Relaxed structures: amorphous Hf72Si13Ti8Al7 oxide

A learned potential made each cell by melting and quenching, and DFT then relaxed it at 0 K.

A cell of the glass, with its volume free (Al2Hf24O65Si4Ti3), relaxed in r2SCAN+rVV10:
98
Lattice="10.5452 0 0 0 10.5452 0 0 0 10.5452" pbc="T T T"
Hf 10.326 0.182 0.019
O 1.187 9.2 0.019
O 8.065 0.107 0.139
Al 4.456 6.509 0.142
O 8.682 6.165 0.331
O 9.686 2.105 0.398
O 6.143 6.459 0.627
Si 2.465 1.409 0.713
O 3.366 2.76 0.698
O 1.307 6.594 0.738
O 3.463 0.112 0.859
O 6.044 9.509 1.176
O 7.906 3.725 1.355
Hf 2.305 4.684 1.557
O 1.295 1.524 1.84
O 10.542 4.658 1.771
O 3.907 5.855 1.821
Hf 1.217 8.326 1.85
O 9.964 9.747 1.782
Ti 9.465 3.086 1.976
Hf 7.457 6.332 2.109
Hf 7.904 10.116 2.207
O 7.858 8.142 2.3
O 3.178 8.232 2.393
Hf 4.506 9.772 2.463
O 8.511 1.571 2.841
O 2.859 3.305 3.168
O 1.873 5.8 3.263
O 10.484 7.564 3.309
O 6.221 0.025 3.445
O 1.501 9.793 3.394
O 3.804 0.832 3.523
O 5.889 6.281 3.57
O 8.44 5.602 3.726
Hf 3.801 6.744 3.725
Hf 1.747 1.273 3.815
O 10.104 3.408 3.809
Hf 10.491 5.517 3.813
O 6.163 3.492 4.115
O 8.455 9.712 4.233
O 4.771 8.679 4.343
Hf 10.376 9.271 4.442
Hf 5.521 1.688 4.509
O 10.473 0.795 4.643
Si 3.113 3.674 4.736
Hf 8.917 2.083 4.8
O 3.68 5.125 4.976
Hf 6.824 5.16 5.017
O 1.768 2.891 5.303
O 2.449 7.655 5.323
Hf 6.76 9.377 5.295
O 7.191 1.317 5.486
O 2.246 0.332 5.729
O 4.077 2.614 5.706
O 8.319 3.932 5.8
O 0.162 5.558 5.822
O 7.529 7.646 5.901
Hf 3.491 9.205 6.095
O 5.222 0.076 6.172
O 10.417 8.377 6.229
O 5.726 5.415 6.662
Ti 2.612 1.762 6.817
O 4.853 7.944 6.849
O 9.542 1.959 6.855
O 8.068 9.956 6.926
Hf 1.275 7.025 7.042
Hf 9.667 4.23 7.23
Si 4.744 6.443 7.425
Hf 8.8 8.018 7.517
Si 8.777 0.736 7.622
O 3.153 5.919 7.569
O 1.49 2.747 7.779
O 8.479 5.955 7.752
O 2.344 8.642 7.762
O 3.439 0.45 7.954
Hf 5.431 0.993 8.089
O 0.753 5.264 8.173
O 7.493 1.505 8.325
O 4.182 2.862 8.428
O 9.785 10.531 8.636
Hf 2.436 4.27 8.683
O 10.448 7.419 8.668
O 5.314 6.496 8.937
O 9.069 3.917 9.135
O 5.45 9.916 9.068
O 7.593 8.151 9.2
Hf 7.242 6.024 9.417
Hf 2.914 9.553 9.514
O 6.473 4.132 9.688
O 1.66 1.009 9.912
Hf 7.838 2.6 10.14
Ti 4.854 3.286 10.08
O 3.748 4.925 10.146
Hf 10.496 5.755 10.114
Al 6.778 9.452 10.118
O 5.837 1.778 10.223
O 1.313 4.174 10.307
O 3.682 8.011 10.313

A cell of the glass, with its volume free (Al2Hf24O65Si5Ti2), relaxed in r2SCAN+rVV10:
98
Lattice="10.7336 0 0 0 10.7336 0 0 0 10.7336" pbc="T T T"
O 0.856 8.067 0.038
O 3.245 8.155 0.115
O 0.14 2.37 0.236
O 9.15 4.303 0.329
Hf 5.209 8.706 0.291
Hf 7.174 1.047 0.412
Hf 7.582 5.693 0.365
O 9.284 0.301 0.819
O 3.567 2.32 0.76
O 9.05 7.236 0.793
O 3.734 10.436 0.863
Hf 1.886 9.406 1.182
O 2.661 5.832 1.257
O 6.023 4.369 1.359
Hf 9.696 2.879 1.763
O 7.757 2.374 1.992
O 5.699 0.98 2.063
Ti 3.745 0.958 2.237
O 5.87 8.617 2.287
Si 9.598 10.5 2.341
O 1.899 0.456 2.439
O 7.537 6.105 2.375
O 10.588 9.186 2.358
O 0.699 3.302 2.68
Hf 9.576 7.378 2.716
O 2.625 8.466 2.835
O 0.412 6.227 2.869
O 8.186 9.945 2.872
O 10.187 1.087 3.087
Hf 7.014 4 3.094
Hf 2.483 6.474 3.117
O 9.082 4.257 3.219
Hf 6.28 10.357 3.419
Al 1.17 1.764 3.48
O 2.977 2.235 3.732
Hf 6.436 7.149 3.71
O 4.233 10.499 3.761
O 4.451 6.846 3.887
O 4.896 4.037 3.965
Hf 0.08 4.495 4.288
O 2.261 4.75 4.269
O 8.436 7.44 4.402
Si 3.409 3.603 4.474
Hf 3.803 8.709 4.689
O 6.981 2.826 4.754
O 6.881 5.435 4.773
O 6.004 8.789 4.896
O 0.674 2.494 5.109
O 2.293 7.402 5.096
O 6.986 0.313 5.217
O 10.605 6.326 5.299
Si 7.166 1.735 5.93
O 9.582 4.213 5.875
Hf 5.739 4.262 5.995
O 3.666 3.607 6.098
Hf 8.701 6.152 6.195
Al 7.11 9.253 6.337
O 8.824 9.508 6.408
O 3.81 9.201 6.595
Hf 1.081 7.24 6.667
O 8.467 1.978 6.823
O 0.699 9.14 6.807
Hf 10.506 2.662 6.897
O 7.148 7.485 6.914
O 6.078 2.427 7.023
O 7.334 4.829 7.22
O 4.836 5.601 7.236
Si 10.06 9.795 7.339
O 6.145 10.169 7.458
O 10.398 0.638 7.571
O 1.102 4.218 7.638
O 9.996 6.901 7.665
Hf 3.063 4.692 7.879
Si 4.692 9.643 7.891
O 2.256 6.622 8.176
Hf 7.432 3.044 8.533
O 9.403 3.645 8.451
Hf 6.211 6.577 8.489
O 1.054 2.085 8.831
O 5.043 8.31 8.824
O 3.865 10.732 8.771
O 3.589 3.026 8.947
O 9.842 9.42 8.973
O 8.119 6.574 9.322
O 6.42 4.642 9.525
O 8.429 1.568 9.599
Hf 10.35 0.726 9.696
Hf 0.127 3.92 9.663
Hf 9.964 7.438 9.683
Hf 2.839 1.3 9.785
O 3.706 5.357 9.757
O 6.046 2.266 10.028
O 0.556 5.803 10.037
O 1.352 0.008 10.422
Ti 2.323 6.627 10.367
Hf 4.768 3.792 10.61
O 6.565 10.038 10.61
O 5.992 6.922 10.687

A cell of the glass, with its volume free (Al2Hf24O65Si4Ti3), relaxed in r2SCAN+rVV10:
98
Lattice="10.5545 0 0 0 10.5545 0 0 0 10.5545" pbc="T T T"
O 8.699 3.749 0.219
O 1.421 7.475 0.151
O 6.595 0.247 0.314
O 3.398 5.62 0.301
O 6.04 5.334 0.399
O 1.291 10.139 0.365
O 1.009 2.249 0.648
O 6.221 2.929 0.557
O 0.368 4.742 0.583
O 8.71 6.594 0.787
O 3.774 8.113 0.762
O 6.323 7.908 0.998
Hf 5.039 9.692 1.281
Hf 2.508 0.984 1.372
O 4.693 1.278 1.453
Hf 4.674 4.291 1.605
Hf 10.159 9.881 1.671
O 3.023 3.099 1.777
Si 7.664 7.378 1.808
Ti 1.315 3.737 1.851
Hf 2.389 7.172 2.045
Hf 8.981 4.793 2.074
O 8.745 0.834 2.212
Hf 6.632 1.651 2.309
O 8.453 8.619 2.534
O 3.347 10.039 2.474
O 0.859 8.48 2.61
O 1.643 5.462 2.726
O 1.035 0.549 2.845
O 4.353 5.903 2.776
O 6.11 10.193 2.811
O 7.937 3.273 2.908
O 10.445 3.356 2.885
O 7.495 6.102 2.861
O 5.282 3.216 3.225
O 9.781 5.747 3.64
O 3.163 7.925 3.792
Hf 9.19 2.011 4.013
Hf 2.011 9.654 4.029
O 6.257 7.838 4.135
Hf 7.498 9.655 4.159
O 7.159 1.2 4.293
Ti 4.712 6.998 4.388
O 2.324 3.553 4.474
O 9.408 0.069 4.557
Hf 0.903 4.995 4.665
Hf 4.217 3.543 4.966
Hf 8.327 6.522 4.987
O 8.686 8.406 5.333
O 10.231 3.513 5.388
O 4.891 5.376 5.443
O 2.809 0.228 5.488
O 0.924 8.764 5.589
O 2.167 6.063 5.84
O 6.285 9.847 5.93
O 5.067 2.19 6.043
O 8.336 2.282 6.009
O 10.141 6.166 5.994
O 7.931 4.763 6.184
O 4.298 7.65 6.204
Hf 9.86 9.891 6.407
Hf 6.673 1.209 6.479
Si 9.071 3.622 6.533
O 6.971 6.916 6.579
O 0.571 0.834 6.787
Si 2.135 0.457 6.94
Al 3.729 6.012 6.926
Hf 0.897 7.268 6.978
O 3.46 4.184 7.137
Hf 5.83 8.404 7.294
O 8.342 0.137 7.409
Al 6.742 5.374 7.477
O 2.863 1.643 7.796
O 10.05 8.523 7.919
O 2.202 9.66 7.884
O 9.514 3.588 8.045
O 5.165 6.085 8.191
Si 2.968 3.178 8.29
O 6.567 3.646 8.304
O 2.559 6.797 8.279
O 6.123 0.703 8.411
O 10.539 6.22 8.692
O 7.354 8.48 8.777
O 1.552 3.748 8.895
O 7.738 5.808 8.953
O 4.632 8.549 9.015
Hf 9.003 7.4 9.369
Hf 7.976 10.409 9.382
O 3.962 3.12 9.578
Hf 1.581 5.704 9.73
Hf 2.539 9.007 9.704
O 9.35 1.214 9.764
Hf 10.257 2.91 9.767
Hf 5.151 1.566 9.923
Ti 7.164 4.237 9.883
Hf 4.972 6.847 10.133
O 3.682 0.101 10.276
O 9.204 9.142 10.536

A cell of the glass, with its volume free (Al4Hf24O66Si4Ti2), relaxed in r2SCAN+rVV10:
100
Lattice="10.8575 0 0 0 10.8575 0 0 0 10.8575" pbc="T T T"
O 6.312 5.975 0.351
O 8.355 4.407 0.474
O 10.833 5.781 0.462
Al 9.11 5.961 0.526
O 3.534 8.082 0.688
O 1.82 10.098 0.669
O 10.061 1.905 0.877
O 1.781 2.356 0.932
O 6.979 2.358 1.016
O 6.173 10.618 1.044
Ti 6.506 4.193 1.102
Hf 7.312 8.934 1.194
O 4.204 1.515 1.326
Hf 4.708 6.665 1.65
O 8.699 7.299 1.597
O 4.665 4.558 1.74
O 2.055 4.989 1.852
Si 0.621 5.69 1.919
Hf 3.118 3.288 2.186
Hf 2.187 8.927 2.206
Al 5.074 0.268 2.319
O 6 7.905 2.294
Ti 0.222 2.124 2.4
O 0.965 7.172 2.558
O 7.179 4.567 2.73
O 8.259 9.605 2.77
O 1.044 0.687 2.925
O 10.125 5.431 2.95
O 0.105 9.335 2.879
O 3.886 9.994 2.955
O 3.383 7.152 3.08
Hf 9.749 7.853 3.235
O 1.478 3.182 3.444
O 6.109 0.693 3.661
O 9.698 2.781 3.723
O 3.956 2.815 4.05
Hf 8.585 4.478 4.077
O 2.108 9.027 4.375
Hf 7.726 10.348 4.602
Hf 0.571 10.424 4.586
O 9.613 0.274 4.75
Hf 2.108 6.94 4.653
O 8.791 8.488 4.906
O 0.021 7.098 4.987
Hf 4.124 9.453 4.996
Hf 5.61 2.087 5.125
O 6.582 3.851 5.133
Hf 2.245 2.949 5.33
O 7.635 6.057 5.291
O 6.082 9.209 5.375
O 1.125 1.258 5.516
O 2.167 5.083 5.464
O 4.334 0.548 5.623
O 7.521 1.402 5.557
O 3.835 7.493 5.619
Hf 9.966 2.063 5.824
O 8.982 3.847 6.046
Si 6.546 5.158 6.112
O 0.276 9.433 6.44
O 0.583 3.424 6.539
Hf 9.782 7.908 6.519
O 4.959 5.138 6.573
O 8.029 10.034 6.741
O 3.062 9.757 6.808
O 3.381 2.546 6.954
O 1.753 7.189 7.09
Al 6.578 9.027 7.133
Hf 1.069 5.206 7.22
O 5.799 2.247 7.335
O 10.032 5.989 7.413
O 9.423 1.365 7.539
Hf 3.821 6.697 7.528
Hf 3.918 0.609 7.64
Hf 7.501 0.933 7.576
Al 8.919 4.619 7.639
O 7.205 5.139 7.692
O 5.606 7.645 7.668
O 5.748 10.489 7.907
O 8.004 7.996 8
Hf 1.542 9.191 8.015
O 2.718 4.882 8.226
Hf 4.568 3.712 8.377
O 10.489 8.435 8.686
O 1.983 0.167 8.777
O 9.346 3.654 8.985
O 3.244 8.234 9.001
O 4.815 5.673 9.083
Hf 6.545 6.602 9.234
Si 9.017 8.21 9.322
O 3.937 1.895 9.396
O 7.49 1.215 9.602
O 8.644 6.684 9.854
O 5.766 3.423 10.024
O 5.756 8.288 10.245
Si 4.207 8.81 10.212
O 4.198 10.437 10.207
O 8.496 9.256 10.39
Hf 8.718 2.611 10.532
Hf 5.721 1.389 10.566
Hf 2.51 0.833 10.676

A cell of the glass, with its volume free (Al2Hf24O67Si5Ti3), relaxed in r2SCAN+rVV10:
101
Lattice="10.7992 0 0 0 10.7992 0 0 0 10.7992" pbc="T T T"
O 3.294 1.635 0.078
Si 2.848 0.117 0.437
Hf 8.323 4.957 0.496
Hf 5.045 2.918 0.611
O 8.644 2.977 0.673
O 1.875 6.133 0.909
O 7.334 6.873 0.942
O 7.996 9.838 0.922
O 6.398 4.416 1.116
Hf 10.232 9.905 1.074
O 1.343 0.187 1.17
O 10.245 5.49 1.158
O 0.705 8.302 1.243
O 3.99 4.848 1.44
O 3.874 10.289 1.5
O 6.985 1.26 1.639
Hf 5.483 6.331 1.639
O 9.758 0.976 1.891
O 1.316 3.594 2.025
O 3.923 7.516 2.42
Hf 0.797 1.661 2.472
O 4.435 2.536 2.535
Hf 8.412 2.454 2.638
Hf 1.9 7.35 2.579
O 8.672 4.683 2.825
Hf 7.309 10.291 2.8
O 9.257 9.161 2.927
Hf 3.057 4.067 3.047
Hf 10.789 4.849 3.112
O 6.2 8.608 3.232
Hf 4.165 9.458 3.295
O 2.082 9.122 3.441
O 10.687 6.951 3.48
O 5.516 0.21 3.595
O 10.251 2.834 3.581
O 1.948 5.607 3.619
O 6.049 5.949 3.69
O 8.216 0.726 4.041
O 0.5 0.569 4.115
O 2.23 2.38 4.061
Si 9.605 8.031 4.054
Hf 4.305 1.657 4.384
O 7.395 3.123 4.368
O 8.267 7.18 4.421
Hf 7.604 5.119 4.499
O 4.098 4.037 4.844
O 3.295 10.788 4.811
Ti 6.193 7.691 4.962
O 4.411 8.356 5.067
Hf 1.475 10.008 5.205
O 0.091 4.494 5.285
O 10.309 8.821 5.326
Hf 0.49 2.29 5.478
Hf 7.657 1.58 5.779
O 5.554 1.886 5.822
O 1.843 8.082 5.971
O 6.857 8.803 6.122
O 5.091 6.249 6.165
Si 4.199 4.855 6.258
O 7.819 5.639 6.441
Ti 3.461 7.534 6.426
O 9.581 1.797 6.465
O 0.992 0.593 6.611
O 2.763 5.67 6.613
O 1.566 3.183 6.986
Al 10.414 8.548 7.11
O 7.334 3.102 7.176
Hf 0.767 5.051 7.16
O 6.875 0.451 7.265
O 4.564 3.859 7.451
O 10.287 6.821 7.47
O 9.222 9.778 7.56
Al 7.433 9.582 7.679
Hf 5.507 2.045 7.881
O 9.753 4.305 7.883
O 3.56 8.564 7.918
Ti 8.521 6.114 8.015
O 3.717 1.376 8.088
O 0.869 9.34 8.148
Hf 10.398 0.664 8.26
Si 8.45 3.41 8.306
O 7.621 7.714 8.348
O 8.823 1.973 8.95
Hf 2.498 2.723 8.852
Si 2.263 8.849 8.874
O 1.656 4.794 9.06
O 0.935 1.68 9.267
O 7.699 4.52 9.254
O 7.156 9.967 9.446
O 1.913 7.365 9.483
O 6.158 1.97 9.904
O 9.144 6.306 9.896
O 3.974 3.825 9.957
O 2.662 9.931 9.977
O 9.776 0.149 10.179
Hf 3.19 5.673 10.315
Hf 7.875 8.227 10.324
O 9.815 8.517 10.402
Hf 7.877 0.909 10.539
O 4.785 6.777 10.592
Hf 0.214 6.857 10.654

A cell of the glass, with its volume free (Al2Hf24O65Si4Ti3), relaxed in r2SCAN+rVV10:
98
Lattice="10.5679 0 0 0 10.5679 0 0 0 10.5679" pbc="T T T"
Hf 2.864 9.248 0.248
O 8.782 10.074 0.231
O 1.292 10.545 0.386
Hf 2.633 1.712 0.608
Al 10.48 4.042 0.573
Hf 5.398 3.697 0.711
O 4.82 8.892 0.748
O 5.834 0.849 0.766
Hf 7.885 1.186 0.947
O 10.304 8.036 0.857
O 7.39 3.201 1.019
O 4.01 5.179 0.992
O 0.773 5.504 1.051
O 2.377 7.558 1.145
O 6.539 5.57 1.214
Hf 5.074 6.879 1.224
O 1.076 2.686 1.438
Si 0.875 7.006 1.495
Hf 8.27 8.382 1.574
O 3.41 0.159 1.689
O 3.775 2.849 1.82
O 7.34 10.089 2.177
O 9.602 3.902 2.273
Hf 5.271 10.098 2.371
O 9.061 1.272 2.602
Hf 7.755 4.652 2.608
O 8.579 6.572 2.555
O 6.264 8.01 2.579
Hf 3.626 4.559 2.946
O 5.731 3.998 3
O 0.729 7.111 3.14
Hf 0.026 2.329 3.186
O 4.343 6.436 3.231
O 6.366 1.366 3.263
O 9.05 8.962 3.545
O 1.42 9.679 3.697
O 1.74 4.718 3.842
O 4.218 9.22 3.945
O 1.85 1.646 4.018
Hf 7.899 0.261 4.138
Si 0.914 6.046 4.338
Ti 8.809 7.204 4.374
O 7.736 3.819 4.629
Hf 5.415 7.562 4.574
Hf 5.822 2.751 4.72
O 3.861 3.536 4.664
O 9.905 5.631 4.668
Ti 0.027 9.551 4.746
O 9.795 0.586 4.88
O 7.242 6.603 4.865
Hf 2.876 10.487 4.878
O 4.634 1.03 5.053
O 10.555 3.19 5.092
O 6.652 9.34 5.072
Hf 2.016 3.126 5.378
O 1.619 6.682 5.622
O 7.093 1.313 5.748
O 9.836 8.07 5.738
Hf 9.122 4.252 6.142
O 4.887 6.681 6.266
O 1.301 9.61 6.285
Hf 5.674 10.516 6.445
O 2.623 1.584 6.577
O 3.777 9.79 6.677
O 5.185 3.783 6.78
O 1.983 4.003 7.194
O 9.969 5.858 7.227
Hf 0.77 7.629 7.206
O 7.647 4.796 7.579
O 5.221 1.389 7.805
O 9.523 3.018 7.752
Hf 5.497 5.53 7.797
Hf 2.227 0.048 7.951
Hf 3.83 2.841 7.986
O 6.969 7.168 7.972
O 0.137 0.516 8.443
O 1.636 6.426 8.522
Si 1.963 4.893 8.599
O 9.776 8.133 8.558
O 6.095 9.583 8.586
Hf 8.74 6.407 8.671
O 3.613 4.74 8.796
Al 0.211 2.309 8.885
O 1.699 8.898 8.95
O 2.064 1.896 9.061
Hf 8.002 3.412 9.217
Si 6.272 8.061 9.165
O 6.123 4.247 9.442
O 3.697 10.518 9.442
Ti 5.53 0.692 9.521
O 7.26 1.516 9.45
O 0.927 4.008 9.511
O 5.015 7.067 9.501
Hf 10.41 9.64 9.808
O 4.367 2.374 9.959
O 9.032 5.009 10.07
O 9.618 2.46 10.325
O 7.364 7.846 10.375
